Relaxed structures: I4122 CdAs2(100) on F-43m InP(111)A

3 cells of CdAs2(100) on 8 of InP(111)A, with [010] along [10-1]; the film is strained by +4.1% and +2.2% in the plane and −4.1% along its normal. The learned potential PET-MAD placed the film on the substrate, for up to three pairs of terminations. DFT then relaxed up to 6 Å on each side of the interface, with the rest of the substrate held and the rest of the film rigid, and the same atoms of each slab alone.

The interface (72 As, 36 Cd, 56 In and 56 P atoms), relaxed in r2SCAN+rVV10:
220
Lattice="8.3241 0 0 0 14.4177 0 0 0 60.48" pbc="T T F"
P 8.28 2.431 7.248
P 6.242 5.951 7.247
P 4.118 9.639 7.248
P 2.08 13.16 7.247
P 4.209 2.432 7.251
P 0.047 9.64 7.251
In 0.385 0.223 8.348
In 3.786 0.215 8.341
In 2.081 3.165 8.347
In 6.245 3.604 8.323
In 4.547 7.432 8.348
In 7.949 7.424 8.341
In 6.243 10.374 8.347
In 2.083 10.813 8.323
P 2.083 3.626 10.858
P 6.245 3.603 10.885
P 0.02 7.197 10.857
P 4.144 7.197 10.858
P 2.083 10.812 10.885
P 6.245 10.835 10.858
P 4.182 14.406 10.857
P 8.306 14.406 10.858
In 2.082 1.201 11.723
In 6.243 1.217 11.708
In 4.178 4.798 11.708
In 8.311 4.798 11.708
In 2.081 8.426 11.708
In 6.244 8.41 11.723
In 0.016 12.007 11.708
In 4.149 12.007 11.708
P 2.081 1.202 14.264
P 6.243 1.202 14.264
P 0 4.806 14.264
P 4.162 4.806 14.264
P 2.081 8.41 14.264
P 6.243 8.41 14.264
P 0 12.015 14.264
P 4.162 12.015 14.264
In 0 2.403 15.114
In 4.162 2.403 15.114
In 2.081 6.007 15.114
In 6.243 6.007 15.114
In 0 9.612 15.114
In 4.162 9.612 15.114
In 2.081 13.216 15.114
In 6.243 13.216 15.114
P 0 2.403 17.662
P 4.162 2.403 17.662
P 2.081 6.007 17.662
P 6.243 6.007 17.662
P 0 9.612 17.662
P 4.162 9.612 17.662
P 2.081 13.216 17.662
P 6.243 13.216 17.662
In 0 0 18.512
In 4.162 0 18.512
In 2.081 3.604 18.512
In 6.243 3.604 18.512
In 0 7.209 18.512
In 4.162 7.209 18.512
In 2.081 10.813 18.512
In 6.243 10.813 18.512
P 0 0 21.061
P 4.162 0 21.061
P 2.081 3.604 21.061
P 6.243 3.604 21.061
P 0 7.209 21.061
P 4.162 7.209 21.061
P 2.081 10.813 21.061
P 6.243 10.813 21.061
In 2.081 1.202 21.91
In 6.243 1.202 21.91
In 0 4.806 21.91
In 4.162 4.806 21.91
In 2.081 8.41 21.91
In 6.243 8.41 21.91
In 0 12.015 21.91
In 4.162 12.015 21.91
P 2.081 1.202 24.459
P 6.243 1.202 24.459
P 0 4.806 24.459
P 4.162 4.806 24.459
P 2.081 8.41 24.459
P 6.243 8.41 24.459
P 0 12.015 24.459
P 4.162 12.015 24.459
In 4.156 9.624 25.228
In 4.151 2.404 25.298
In 8.317 2.409 25.349
In 2.078 5.988 25.343
In 6.265 6.013 25.316
In 2.087 13.215 25.283
In 6.249 13.201 25.294
In 8.322 9.615 25.38
P 4.042 9.675 27.739
P 6.31 13.114 27.837
P 2.154 13.314 27.808
P 8.228 2.443 27.917
P 3.994 2.464 27.851
P 2.126 5.919 27.894
P 6.426 6.127 27.887
P 8.264 9.627 27.985
In 6.078 3.699 28.493
In 4.224 7.25 28.463
In 4.324 0.074 28.571
In 2.029 10.903 28.718
In 0.004 14.412 28.683
In 6.084 10.741 28.819
In 0.207 7.269 29.009
In 1.957 3.593 29.083
P 4.28 7.932 30.91
As 4.662 13.885 31.115
As 5.048 4.442 31.171
Cd 2.263 12.416 31.21
P 0.359 14.194 31.179
Cd 1.708 6.987 31.335
As 5.597 9.802 31.389
Cd 1.409 2.218 31.504
As 5.938 6.672 31.863
As 6.798 13.037 32.026
As 6.579 3.085 32.506
As 3.139 5.053 32.638
As 3.485 0.84 32.711
As 3.653 10.54 32.657
As 4.743 6.379 34.038
As 5.103 1.961 34.121
Cd 6.904 14.389 34.313
Cd 7.092 4.907 34.379
Cd 3.045 8.494 34.435
As 4.831 11.647 34.409
Cd 2.751 13.343 34.427
Cd 6.843 9.897 34.539
Cd 2.895 3.421 34.714
As 0.672 1.839 34.812
As 0.738 6.735 34.774
As 0.734 11.523 34.786
As 2.196 0.682 36.334
As 7.568 3.119 36.331
As 2.196 5.488 36.334
As 7.568 7.925 36.331
As 2.196 10.294 36.334
As 7.568 12.731 36.331
As 0.718 4.303 37.869
As 0.718 9.109 37.869
As 0.718 13.915 37.869
Cd 6.961 1.272 38.234
Cd 2.806 2.531 38.233
Cd 6.961 6.078 38.234
Cd 2.806 7.337 38.233
Cd 6.961 10.883 38.234
Cd 2.806 12.143 38.233
As 4.882 4.304 38.638
As 4.882 9.11 38.638
As 4.882 13.916 38.638
As 3.405 0.716 40.164
As 6.358 3.085 40.167
As 3.405 5.522 40.164
As 6.358 7.891 40.167
As 3.405 10.328 40.164
As 6.358 12.697 40.167
As 4.88 1.9 41.702
As 4.88 6.706 41.702
As 4.88 11.512 41.702
Cd 6.968 0.128 42.066
Cd 2.799 3.675 42.067
Cd 6.968 4.934 42.066
Cd 2.799 8.481 42.067
Cd 6.968 9.74 42.066
Cd 2.799 13.287 42.067
As 0.72 1.901 42.471
As 0.72 6.707 42.471
As 0.72 11.513 42.471
As 2.196 0.682 44
As 7.568 3.119 43.996
As 2.196 5.488 44
As 7.568 7.925 43.996
As 2.196 10.294 44
As 7.568 12.731 43.996
As 0.718 4.303 45.535
As 0.718 9.109 45.535
As 0.718 13.915 45.535
Cd 6.961 1.272 45.9
Cd 2.806 2.531 45.899
Cd 6.961 6.078 45.9
Cd 2.806 7.337 45.899
Cd 6.961 10.883 45.9
Cd 2.806 12.143 45.899
As 4.882 4.304 46.304
As 4.882 9.11 46.304
As 4.882 13.916 46.304
As 3.405 0.716 47.829
As 6.358 3.085 47.833
As 3.405 5.522 47.829
As 6.358 7.891 47.833
As 3.405 10.328 47.829
As 6.358 12.697 47.833
As 4.882 1.903 49.357
As 4.882 6.709 49.357
As 4.882 11.515 49.357
Cd 7.04 0.206 49.595
Cd 7.04 5.012 49.595
Cd 7.04 9.818 49.595
Cd 2.836 3.701 49.832
Cd 2.836 8.507 49.832
Cd 2.836 13.312 49.832
As 0.808 1.827 50.19
As 0.808 6.633 50.19
As 0.808 11.439 50.19
As 7.603 3.168 51.595
As 7.603 7.974 51.595
As 7.603 12.78 51.595
As 2.296 0.654 51.766
As 2.296 5.46 51.766
As 2.296 10.266 51.766
Cd 7.524 1.185 53.231
As 0.9 4.076 53.212
Cd 7.524 5.991 53.231
As 0.9 8.882 53.212
Cd 7.524 10.797 53.231
As 0.9 13.688 53.212

The strained slab of I4122 CdAs2(100) alone (72 As and 36 Cd atoms), relaxed in r2SCAN+rVV10:
108
Lattice="8.3241 0 0 0 14.4177 0 0 0 35.84" pbc="T T F"
Cd 3.498 2.598 6.774
As 5.12 4.56 6.793
Cd 3.498 7.404 6.775
As 5.121 9.366 6.795
Cd 3.497 12.21 6.774
As 5.12 14.172 6.792
As 6.5 3.121 8.228
As 6.503 7.926 8.228
As 6.499 12.733 8.228
As 3.469 0.629 8.412
As 3.469 5.435 8.412
As 3.467 10.241 8.412
As 4.994 1.98 9.84
As 4.995 6.787 9.839
As 4.994 11.591 9.84
Cd 7.049 0.108 10.12
Cd 7.049 4.914 10.12
Cd 7.05 9.72 10.12
Cd 2.918 3.579 10.435
Cd 2.918 8.385 10.434
Cd 2.918 13.191 10.434
As 0.744 1.902 10.643
As 0.744 6.708 10.643
As 0.744 11.514 10.643
As 2.219 0.684 12.177
As 7.591 3.121 12.174
As 2.219 5.49 12.177
As 7.591 7.927 12.174
As 2.219 10.296 12.177
As 7.591 12.733 12.174
As 0.742 4.305 13.713
As 0.742 9.111 13.713
As 0.742 13.917 13.713
Cd 6.984 1.273 14.077
Cd 2.829 2.533 14.076
Cd 6.984 6.079 14.077
Cd 2.829 7.339 14.076
Cd 6.984 10.885 14.077
Cd 2.829 12.145 14.076
As 4.906 4.306 14.482
As 4.906 9.112 14.482
As 4.906 13.918 14.482
As 3.429 0.718 16.007
As 6.381 3.087 16.01
As 3.429 5.524 16.007
As 6.381 7.893 16.01
As 3.429 10.33 16.007
As 6.381 12.698 16.01
As 4.903 1.902 17.546
As 4.903 6.708 17.546
As 4.903 11.514 17.546
Cd 6.992 0.13 17.909
Cd 2.822 3.676 17.91
Cd 6.992 4.936 17.909
Cd 2.822 8.482 17.91
Cd 6.992 9.742 17.909
Cd 2.822 13.288 17.91
As 0.744 1.903 18.314
As 0.744 6.709 18.314
As 0.744 11.515 18.314
As 2.219 0.684 19.843
As 7.591 3.121 19.84
As 2.219 5.49 19.843
As 7.591 7.927 19.84
As 2.219 10.296 19.843
As 7.591 12.733 19.84
As 0.742 4.305 21.378
As 0.742 9.111 21.378
As 0.742 13.917 21.378
Cd 6.984 1.273 21.743
Cd 2.829 2.533 21.742
Cd 6.984 6.079 21.743
Cd 2.829 7.339 21.742
Cd 6.984 10.885 21.743
Cd 2.829 12.145 21.742
As 4.906 4.306 22.147
As 4.906 9.112 22.147
As 4.906 13.918 22.147
As 3.429 0.718 23.672
As 6.381 3.087 23.676
As 3.429 5.524 23.672
As 6.381 7.893 23.676
As 3.429 10.33 23.672
As 6.381 12.698 23.676
As 4.905 1.905 25.201
As 4.905 6.71 25.201
As 4.905 11.516 25.201
Cd 7.063 0.208 25.438
Cd 7.063 5.013 25.438
Cd 7.063 9.819 25.438
Cd 2.859 3.702 25.675
Cd 2.859 8.508 25.675
Cd 2.859 13.314 25.675
As 0.832 1.829 26.033
As 0.832 6.635 26.033
As 0.832 11.441 26.033
As 7.627 3.17 27.438
As 7.627 7.976 27.438
As 7.627 12.782 27.438
As 2.319 0.656 27.609
As 2.319 5.462 27.609
As 2.319 10.268 27.609
Cd 7.547 1.187 29.074
As 0.923 4.078 29.055
Cd 7.547 5.993 29.074
As 0.923 8.884 29.055
Cd 7.547 10.799 29.074
As 0.923 13.69 29.055

The interface (72 As, 36 Cd, 56 In and 56 P atoms), relaxed in r2SCAN+rVV10:
220
Lattice="8.3241 0 0 0 14.4177 0 0 0 60.48" pbc="T T F"
In 2.091 1.187 6.948
In 6.253 8.396 6.948
P 2.079 6.005 8.027
P 6.241 13.214 8.027
P 0.12 2.329 8.235
P 4.055 2.339 8.243
P 6.247 6.134 8.247
P 4.282 9.538 8.235
P 8.217 9.548 8.243
P 2.084 13.343 8.247
In 6.249 3.601 8.76
In 2.087 10.81 8.76
In 2.083 3.769 9.17
In 0.148 7.127 9.175
In 4.015 7.119 9.171
In 6.245 10.978 9.17
In 4.31 14.336 9.175
In 8.177 14.328 9.171
P 6.243 3.603 11.454
P 2.081 10.812 11.454
P 2.084 3.61 11.699
P 0.004 7.207 11.7
P 4.159 7.205 11.698
P 6.246 10.818 11.699
P 4.166 14.416 11.7
P 8.321 14.414 11.698
In 2.081 1.202 12.468
In 6.243 1.202 12.468
In 0 4.806 12.468
In 4.162 4.806 12.468
In 2.081 8.41 12.468
In 6.243 8.41 12.468
In 0 12.015 12.468
In 4.162 12.015 12.468
P 2.081 1.202 15.017
P 6.243 1.202 15.017
P 0 4.806 15.017
P 4.162 4.806 15.017
P 2.081 8.41 15.017
P 6.243 8.41 15.017
P 0 12.015 15.017
P 4.162 12.015 15.017
In 0 2.403 15.866
In 4.162 2.403 15.866
In 2.081 6.007 15.866
In 6.243 6.007 15.866
In 0 9.612 15.866
In 4.162 9.612 15.866
In 2.081 13.216 15.866
In 6.243 13.216 15.866
P 0 2.403 18.415
P 4.162 2.403 18.415
P 2.081 6.007 18.415
P 6.243 6.007 18.415
P 0 9.612 18.415
P 4.162 9.612 18.415
P 2.081 13.216 18.415
P 6.243 13.216 18.415
In 0 0 19.264
In 4.162 0 19.264
In 2.081 3.604 19.264
In 6.243 3.604 19.264
In 0 7.209 19.264
In 4.162 7.209 19.264
In 2.081 10.813 19.264
In 6.243 10.813 19.264
P 0 0 21.813
P 4.162 0 21.813
P 2.081 3.604 21.813
P 6.243 3.604 21.813
P 0 7.209 21.813
P 4.162 7.209 21.813
P 2.081 10.813 21.813
P 6.243 10.813 21.813
In 2.081 1.202 22.663
In 6.243 1.202 22.663
In 0 4.806 22.663
In 4.162 4.806 22.663
In 2.081 8.41 22.663
In 6.243 8.41 22.663
In 0 12.015 22.663
In 4.162 12.015 22.663
P 2.057 1.249 25.176
P 6.215 1.155 25.197
P 4.234 4.783 25.203
P 8.313 4.855 25.203
P 2.084 8.35 25.218
P 6.176 8.401 25.224
P 8.307 12.027 25.231
P 4.175 12.013 25.252
In 8.303 9.578 25.928
In 4.157 2.382 26.043
In 8.269 2.436 25.963
In 2.079 13.274 26.007
In 2.141 5.912 26.102
In 6.247 6.03 26.191
In 4.106 9.601 26.161
In 6.248 13.227 26.193
P 8.218 2.248 28.467
P 8.307 9.595 28.546
P 1.923 13.376 28.534
P 4.13 2.393 28.628
P 2.497 6.002 28.601
P 4.05 9.268 28.726
In 6.273 3.711 28.866
P 6.109 6.21 28.851
In 0.231 7.01 28.91
In 6.006 10.761 28.948
P 6.346 13.248 28.85
In 2.19 10.938 29.039
In 1.934 3.607 29.215
In 4.104 14.349 29.276
Cd 0.075 0.043 30.05
Cd 8.288 9.79 31.276
As 1.391 2.041 31.404
Cd 7.808 5.242 31.358
As 1.351 7.135 31.606
As 1.811 11.606 31.637
As 3.106 0.927 32.664
As 2.921 5.658 32.742
As 0.025 12.92 32.689
As 8.211 3.174 32.944
As 3.067 10.23 33.121
As 8.123 8.082 33.246
As 1.553 14.133 34.196
As 1.481 4.46 34.328
Cd 3.581 2.634 34.695
Cd 3.566 7.424 34.68
As 1.41 9.286 34.696
Cd 7.71 11.136 34.743
Cd 3.521 12.275 34.77
Cd 7.762 1.289 34.938
Cd 7.787 6.06 35.093
As 5.578 4.431 35.211
As 5.598 9.255 35.209
As 5.587 14.047 35.213
As 4.103 0.844 36.743
As 7.056 3.212 36.746
As 4.103 5.65 36.743
As 7.056 8.018 36.746
As 4.103 10.456 36.743
As 7.056 12.824 36.746
As 5.578 2.028 38.282
As 5.578 6.834 38.282
As 5.578 11.639 38.282
Cd 7.666 0.256 38.645
Cd 3.496 3.802 38.647
Cd 7.666 5.062 38.645
Cd 3.496 8.608 38.647
Cd 7.666 9.868 38.645
Cd 3.496 13.414 38.647
As 1.418 2.029 39.051
As 1.418 6.835 39.051
As 1.418 11.641 39.051
As 2.894 0.809 40.579
As 8.265 3.247 40.576
As 2.894 5.615 40.579
As 8.265 8.053 40.576
As 2.894 10.421 40.579
As 8.265 12.858 40.576
As 1.415 4.431 42.115
As 1.415 9.237 42.115
As 1.415 14.043 42.115
Cd 7.658 1.399 42.479
Cd 3.504 2.659 42.478
Cd 7.658 6.205 42.479
Cd 3.504 7.465 42.478
Cd 7.658 11.011 42.479
Cd 3.504 12.271 42.478
As 5.58 4.432 42.883
As 5.58 9.238 42.883
As 5.58 14.044 42.883
As 4.103 0.844 44.409
As 7.056 3.212 44.412
As 4.103 5.65 44.409
As 7.056 8.018 44.412
As 4.103 10.456 44.409
As 7.056 12.824 44.412
As 5.578 2.028 45.947
As 5.578 6.834 45.947
As 5.578 11.639 45.947
Cd 7.666 0.256 46.311
Cd 3.496 3.802 46.312
Cd 7.666 5.062 46.311
Cd 3.496 8.608 46.312
Cd 7.666 9.868 46.311
Cd 3.496 13.414 46.312
As 1.418 2.029 46.716
As 1.418 6.835 46.716
As 1.418 11.641 46.716
As 2.894 0.809 48.245
As 8.265 3.247 48.242
As 2.894 5.615 48.245
As 8.265 8.053 48.242
As 2.894 10.421 48.245
As 8.265 12.858 48.242
As 1.417 4.433 49.77
As 1.417 9.239 49.77
As 1.417 14.045 49.77
Cd 3.575 2.736 50.007
Cd 3.575 7.542 50.007
Cd 3.575 12.348 50.007
Cd 7.696 1.425 50.244
Cd 7.696 6.231 50.244
Cd 7.696 11.037 50.244
As 5.668 4.357 50.602
As 5.668 9.163 50.602
As 5.668 13.969 50.602
As 4.139 0.893 52.007
As 4.139 5.699 52.007
As 4.139 10.504 52.007
As 7.155 3.185 52.178
As 7.155 7.991 52.178
As 7.155 12.797 52.178
As 5.76 1.801 53.624
Cd 4.059 3.716 53.643
As 5.76 6.607 53.624
Cd 4.059 8.522 53.643
As 5.76 11.413 53.624
Cd 4.059 13.328 53.643
